Relaxed crystal structures

CsRbSe3 (Cmc21), relaxed in r2SCAN+rVV10:
{"group": "Cmc2_1", "cell": {"a": 8.02, "b": 10.935, "c": 7.973}, "sites": [["Cs", "4a", 0, 0.0692, 0], ["Rb", "4a", 0, 0.4014, 0.2182], ["Se", "4a", 0, 0.2882, 0.6657], ["Se", "8b", 0.2313, 0.3331, 0.8427]]}

RbSrI3 (Cmcm), relaxed in r2SCAN+rVV10:
{"group": "Cmcm", "cell": {"a": 4.753, "b": 15.428, "c": 12.091}, "sites": [["Rb", "4c", 0, 0.2501, 0.25], ["Sr", "4a", 0, 0, 0], ["I", "4c", 0, 0.9272, 0.25], ["I", "8f", 0, 0.3596, 0.5563]]}

RbSnS3 (P-1), relaxed in r2SCAN+rVV10:
{"group": "P-1", "cell": {"a": 6.694, "b": 6.616, "c": 7.761, "alpha": 94.58, "beta": 115.9, "gamma": 109.68}, "sites": [["Rb", "2i", 0.2385, 0.1875, 0.3652], ["Sn", "2i", 0.2249, 0.5227, 0.9247], ["S", "2i", 0.1723, 0.6212, 0.6077], ["S", "2i", 0.2358, 0.6933, 0.2195], ["S", "2i", 0.3266, 0.205, 0.9451]]}

RbSrBr3 (Cmcm), relaxed in r2SCAN+rVV10:
{"group": "Cmcm", "cell": {"a": 4.459, "b": 14.377, "c": 11.232}, "sites": [["Rb", "4c", 0, 0.2514, 0.25], ["Sr", "4a", 0, 0, 0], ["Br", "4c", 0, 0.9287, 0.25], ["Br", "8f", 0, 0.3613, 0.555]]}

RbSrBr3 (Imma), relaxed in r2SCAN+rVV10:
{"group": "Imma", "cell": {"a": 8.163, "b": 11.427, "c": 8.296}, "sites": [["Rb", "4e", 0, 0.25, 0.5218], ["Sr", "4a", 0, 0, 0], ["Br", "4e", 0, 0.25, 0.114], ["Br", "8g", 0.25, 0.9356, 0.25]]}
